Relaxed structures: I-42d CuAlSe2(101) on I-42d CuInS2(101)

1 cell of CuAlSe2(101) on 1 of CuInS2(101), with [010] along [010]; the film is strained by +0.4% and −1.4% in the plane and +0.7% along its normal. The learned potential PET-MAD placed the film on the substrate, for up to three pairs of terminations. DFT then relaxed up to 6 Å on each side of the interface, with the rest of the substrate held and the rest of the film rigid, and the same atoms of each slab alone.

The interface (10 Al, 20 Cu, 10 In, 20 S and 20 Se atoms), relaxed in r2SCAN+rVV10:
80
Lattice="5.4971 0 0 2.7485 6.1944 0 0 0 64" pbc="T T F"
S 1.465 2.058 7.654
Cu 5.491 0.662 8.291
Cu 5.807 3.42 8.942
S 6.739 5.568 9.121
In 2.645 1.441 9.702
S 4.224 3.237 10.486
In 2.75 5.154 11.07
S 1.394 0.859 11.81
Cu 5.51 2.629 12.293
S 6.712 4.486 12.904
Cu 2.748 0.145 13.52
S 4.123 1.927 13.993
In 2.748 3.852 14.752
S 4.282 5.705 15.367
In 5.497 1.364 15.983
S 6.871 3.289 16.742
Cu 5.497 5.071 17.215
S 3.963 0.73 17.831
Cu 2.748 2.584 18.446
S 4.123 4.367 18.919
In 5.497 0.097 19.678
S 1.534 1.95 20.294
In 5.497 3.803 20.909
S 6.871 5.728 21.668
Cu 2.748 1.316 22.141
S 3.963 3.17 22.757
Cu 2.748 5.023 23.372
S 1.374 0.611 23.845
In 5.497 2.536 24.604
S 7.031 4.389 25.22
In 2.748 0.048 25.836
S 4.124 1.969 26.592
Cu 2.74 3.741 27.066
S 3.957 5.599 27.668
Cu 5.503 1.261 28.29
S 1.375 3.039 28.776
In 5.497 4.97 29.506
S 4.277 0.628 30.123
In 2.754 2.477 30.768
S 4.102 4.423 31.484
Cu 8.193 6.128 31.943
Se 1.201 1.86 32.73
Cu 5.345 3.801 33.253
Se 6.781 5.635 33.888
Al 2.643 1.283 34.538
Se 4.008 3.152 35.153
Al 2.638 5.014 35.765
Se 1.268 0.67 36.393
Cu 5.398 2.546 37.023
Se 6.774 4.42 37.642
Cu 2.643 0.093 38.267
Se 4.021 1.96 38.907
Al 2.644 3.821 39.519
Se 4.014 5.684 40.147
Al 5.392 1.352 40.775
Se 6.769 3.213 41.386
Cu 5.392 5.08 42.027
Se 4.026 0.753 42.651
Cu 2.643 2.621 43.275
Se 4.021 4.488 43.916
Al 5.392 0.154 44.528
Se 1.266 2.017 45.156
Al 5.392 3.879 45.783
Se 6.769 5.74 46.395
Cu 2.643 1.413 47.035
Se 4.026 3.281 47.66
Cu 2.643 5.148 48.284
Se 1.272 0.821 48.924
Al 5.392 2.682 49.536
Se 6.763 4.544 50.164
Al 2.643 0.212 50.792
Se 4.014 2.071 51.388
Cu 2.697 3.973 52.075
Se 4.029 5.873 52.675
Cu 5.205 1.456 53.398
Se 6.678 3.338 53.815
Al 5.392 5.272 54.588
Al 3.099 2.891 55.094
Se 4.079 0.801 55.393
Se 4.014 4.58 56.346

The slab of I-42d CuInS2(101) alone (10 Cu, 10 In and 20 S atoms), relaxed in r2SCAN+rVV10:
40
Lattice="5.4971 0 0 2.7485 6.1944 0 0 0 38.4" pbc="T T F"
S 1.465 2.058 7.284
Cu 5.491 0.662 7.921
Cu 5.807 3.42 8.572
S 6.739 5.568 8.751
In 2.645 1.441 9.332
S 4.224 3.237 10.116
In 2.75 5.154 10.7
S 1.394 0.859 11.439
Cu 5.51 2.629 11.922
S 6.712 4.486 12.534
Cu 2.748 0.145 13.15
S 4.123 1.927 13.622
In 2.748 3.852 14.381
S 4.282 5.705 14.997
In 5.497 1.364 15.613
S 6.871 3.289 16.371
Cu 5.497 5.071 16.844
S 3.963 0.73 17.46
Cu 2.748 2.584 18.076
S 4.123 4.367 18.549
In 5.497 0.097 19.307
S 1.534 1.95 19.923
In 5.497 3.803 20.539
S 6.871 5.728 21.298
Cu 2.748 1.316 21.77
S 3.963 3.17 22.386
Cu 2.748 5.023 23.002
S 1.374 0.611 23.475
In 5.497 2.536 24.234
S 7.031 4.389 24.849
In 2.748 0.048 25.465
S 4.109 1.976 26.21
Cu 2.767 3.784 26.727
S 3.983 5.633 27.322
Cu 5.387 1.222 27.971
S 6.754 3.071 28.325
In 5.51 5.077 29.247
In 3.127 2.693 29.828
S 4.348 0.62 29.911
S 4.107 4.425 31.116

The strained slab of I-42d CuAlSe2(101) alone (10 Al, 10 Cu and 20 Se atoms), relaxed in r2SCAN+rVV10:
40
Lattice="5.4971 0 0 2.7485 6.1944 0 0 0 38.4" pbc="T T F"
Se 1.671 1.976 7.185
Cu 5.517 0.648 7.904
Cu 5.713 3.215 8.514
Se 6.654 5.524 8.807
Al 2.545 1.303 9.274
Se 3.963 3.122 10.05
Al 2.637 5.044 10.646
Se 1.279 0.693 11.252
Cu 5.395 2.55 11.891
Se 6.774 4.42 12.517
Cu 2.643 0.093 13.141
Se 4.021 1.96 13.781
Al 2.644 3.821 14.393
Se 4.014 5.684 15.021
Al 5.392 1.352 15.649
Se 6.769 3.213 16.261
Cu 5.392 5.08 16.901
Se 4.026 0.753 17.526
Cu 2.643 2.621 18.15
Se 4.021 4.488 18.79
Al 5.392 0.154 19.402
Se 1.266 2.017 20.03
Al 5.392 3.879 20.658
Se 6.769 5.74 21.269
Cu 2.643 1.413 21.91
Se 4.026 3.281 22.534
Cu 2.643 5.148 23.159
Se 1.272 0.821 23.799
Al 5.392 2.682 24.411
Se 6.763 4.544 25.039
Al 2.643 0.212 25.666
Se 4.014 2.071 26.262
Cu 2.697 3.973 26.949
Se 4.029 5.873 27.55
Cu 5.205 1.456 28.272
Se 6.678 3.338 28.689
Al 5.392 5.272 29.462
Al 3.099 2.891 29.969
Se 4.079 0.801 30.267
Se 4.014 4.58 31.22

The interface (10 Al, 20 Cu, 10 In, 20 S and 20 Se atoms), relaxed in r2SCAN+rVV10:
80
Lattice="5.4971 0 0 2.7485 6.1944 0 0 0 64" pbc="T T F"
S 6.85 5.666 7.624
S 4.359 3.288 8.825
In 3.139 1.217 8.909
In 2.766 5.019 9.489
S 1.265 0.827 10.406
Cu 5.394 2.672 10.764
S 6.734 4.461 11.409
Cu 2.767 0.115 12.011
S 4.109 1.922 12.52
In 2.748 3.852 13.268
S 4.282 5.705 13.884
In 5.497 1.364 14.5
S 6.871 3.289 15.259
Cu 5.497 5.071 15.731
S 3.963 0.73 16.347
Cu 2.748 2.584 16.963
S 4.123 4.367 17.436
In 5.497 0.097 18.195
S 1.534 1.95 18.81
In 5.497 3.803 19.426
S 6.871 5.728 20.185
Cu 2.748 1.316 20.658
S 3.963 3.17 21.273
Cu 2.748 5.023 21.889
S 1.374 0.611 22.362
In 5.497 2.536 23.121
S 7.031 4.389 23.737
In 2.748 0.048 24.352
S 4.123 1.972 25.111
Cu 2.748 3.755 25.584
S 3.963 5.609 26.2
Cu 5.497 1.27 26.809
S 1.38 3.04 27.295
In 5.513 4.977 28.027
S 4.294 0.633 28.655
In 2.759 2.478 29.282
S 4.117 4.418 29.994
Cu 0.058 0.035 30.474
S 1.285 1.824 31.181
Cu 5.459 3.619 31.639
Se 6.779 5.579 32.282
Al 2.624 1.233 32.912
Se 4.01 3.086 33.524
Al 2.645 4.957 34.145
Se 1.274 0.61 34.778
Cu 5.395 2.481 35.392
Se 6.779 4.351 36.019
Cu 2.663 0.027 36.652
Se 4.025 1.903 37.287
Al 2.649 3.763 37.889
Se 4.02 5.625 38.517
Al 5.397 1.293 39.145
Se 6.775 3.155 39.756
Cu 5.397 5.021 40.397
Se 4.031 0.695 41.021
Cu 2.648 2.562 41.645
Se 4.026 4.429 42.286
Al 5.398 0.096 42.898
Se 1.271 1.958 43.526
Al 5.397 3.821 44.153
Se 6.775 5.682 44.765
Cu 2.649 1.355 45.406
Se 4.031 3.222 46.03
Cu 2.648 5.09 46.654
Se 1.278 0.762 47.294
Al 5.398 2.623 47.906
Se 6.769 4.486 48.534
Al 2.649 0.154 49.162
Se 4.026 2.015 49.774
Cu 2.649 3.882 50.414
Se 4.031 5.75 51.039
Cu 5.404 1.424 51.661
Se 6.781 3.282 52.301
Al 5.394 5.124 52.912
Se 3.972 0.85 53.502
Al 2.557 2.676 54.284
Se 3.904 4.663 54.735
Cu 5.741 0.778 55.036
Cu 5.525 3.332 55.589
Se 1.672 2.025 56.376

The slab of I-42d CuInS2(101) alone (10 Cu, 10 In and 20 S atoms), relaxed in r2SCAN+rVV10:
40
Lattice="5.4971 0 0 2.7485 6.1944 0 0 0 38.4" pbc="T T F"
S 6.85 5.666 7.287
S 4.359 3.288 8.487
In 3.139 1.217 8.571
In 2.766 5.019 9.152
S 1.265 0.827 10.069
Cu 5.394 2.672 10.427
S 6.734 4.461 11.071
Cu 2.767 0.115 11.673
S 4.109 1.922 12.183
In 2.748 3.852 12.931
S 4.282 5.705 13.546
In 5.497 1.364 14.162
S 6.871 3.289 14.921
Cu 5.497 5.071 15.394
S 3.963 0.73 16.01
Cu 2.748 2.584 16.625
S 4.123 4.367 17.098
In 5.497 0.097 17.857
S 1.534 1.95 18.473
In 5.497 3.803 19.089
S 6.871 5.728 19.847
Cu 2.748 1.316 20.32
S 3.963 3.17 20.936
Cu 2.748 5.023 21.552
S 1.374 0.611 22.024
In 5.497 2.536 22.783
S 7.031 4.389 23.399
In 2.748 0.048 24.015
S 4.123 1.972 24.774
Cu 2.748 3.755 25.247
S 3.963 5.609 25.862
Cu 5.502 1.275 26.478
S 1.394 3.041 26.955
In 5.497 4.943 27.696
S 4.22 0.672 28.293
In 2.636 2.471 29.062
S 4.008 4.512 29.667
Cu 0.301 0.476 29.823
Cu 5.494 3.214 30.509
S 1.475 1.814 31.117

The strained slab of I-42d CuAlSe2(101) alone (10 Al, 10 Cu and 20 Se atoms), relaxed in r2SCAN+rVV10:
40
Lattice="5.4971 0 0 2.7485 6.1944 0 0 0 38.4" pbc="T T F"
Se 6.768 5.598 7.167
Se 4.083 3.177 8.136
Al 3.109 1.081 8.436
Al 2.642 4.896 8.928
Se 1.178 0.636 9.694
Cu 5.23 2.53 10.126
Se 6.78 4.309 10.844
Cu 2.676 0.009 11.447
Se 4.019 1.901 12.126
Al 2.649 3.763 12.733
Se 4.02 5.625 13.361
Al 5.397 1.293 13.989
Se 6.775 3.155 14.601
Cu 5.397 5.021 15.241
Se 4.031 0.695 15.866
Cu 2.648 2.562 16.49
Se 4.026 4.429 17.13
Al 5.398 0.096 17.742
Se 1.271 1.958 18.37
Al 5.397 3.821 18.998
Se 6.775 5.682 19.609
Cu 2.649 1.355 20.25
Se 4.031 3.222 20.874
Cu 2.648 5.09 21.498
Se 1.278 0.762 22.139
Al 5.398 2.623 22.751
Se 6.769 4.486 23.379
Al 2.649 0.154 24.006
Se 4.026 2.015 24.618
Cu 2.649 3.882 25.259
Se 4.031 5.75 25.883
Cu 5.404 1.424 26.505
Se 6.781 3.282 27.145
Al 5.394 5.124 27.756
Se 3.972 0.85 28.346
Al 2.557 2.676 29.129
Se 3.904 4.663 29.579
Cu 5.741 0.778 29.881
Cu 5.525 3.332 30.433
Se 1.672 2.025 31.22

The interface (10 Al, 20 Cu, 10 In, 20 S and 20 Se atoms), relaxed in r2SCAN+rVV10:
80
Lattice="5.4971 0 0 2.7485 6.1944 0 0 0 64" pbc="T T F"
S 1.465 2.058 7.509
Cu 5.491 0.662 8.145
Cu 5.807 3.42 8.796
S 6.739 5.568 8.976
In 2.645 1.441 9.556
S 4.224 3.237 10.34
In 2.75 5.154 10.925
S 1.394 0.859 11.664
Cu 5.51 2.629 12.147
S 6.712 4.486 12.758
Cu 2.748 0.145 13.374
S 4.123 1.927 13.847
In 2.748 3.852 14.606
S 4.282 5.705 15.222
In 5.497 1.364 15.837
S 6.871 3.289 16.596
Cu 5.497 5.071 17.069
S 3.963 0.73 17.685
Cu 2.748 2.584 18.3
S 4.123 4.367 18.773
In 5.497 0.097 19.532
S 1.534 1.95 20.148
In 5.497 3.803 20.764
S 6.871 5.728 21.522
Cu 2.748 1.316 21.995
S 3.963 3.17 22.611
Cu 2.748 5.023 23.227
S 1.374 0.611 23.7
In 5.497 2.536 24.458
S 7.031 4.389 25.074
In 2.748 0.048 25.69
S 4.128 1.968 26.443
Cu 2.756 3.747 26.912
S 3.967 5.596 27.543
Cu 5.473 1.25 28.162
S 1.38 3.032 28.609
In 5.559 4.996 29.351
S 4.314 0.61 30.011
In 2.764 2.408 30.567
S 4.087 4.4 31.313
Se 1.13 1.772 32.512
Al 5.388 3.781 33.086
Se 6.795 5.622 33.543
Al 2.671 1.202 34.308
Se 3.992 3.114 34.91
Cu 2.572 4.99 35.468
Se 1.25 0.635 36.147
Cu 5.385 2.513 36.775
Se 6.758 4.383 37.398
Al 2.627 0.043 38.017
Se 3.998 1.905 38.645
Al 2.627 3.768 39.272
Se 4.004 5.629 39.884
Cu 5.375 1.301 40.525
Se 6.758 3.169 41.149
Cu 5.375 5.037 41.773
Se 4.004 0.709 42.413
Al 2.627 2.57 43.025
Se 3.998 4.433 43.653
Al 5.375 0.101 44.281
Se 1.255 1.962 44.893
Cu 5.375 3.829 45.533
Se 6.758 5.697 46.158
Cu 2.626 1.37 46.782
Se 4.004 3.237 47.422
Al 2.627 5.098 48.034
Se 1.249 0.766 48.662
Al 5.375 2.628 49.29
Se 6.753 4.489 49.902
Cu 2.627 0.162 50.542
Se 4.009 2.03 51.166
Cu 2.633 3.898 51.789
Se 4.011 5.756 52.429
Al 5.372 1.404 53.04
Se 6.698 3.324 53.63
Al 5.283 5.15 54.412
Se 3.882 0.943 54.863
Cu 2.97 3.253 55.164
Cu 2.754 5.806 55.716
Se 4.398 4.499 56.504
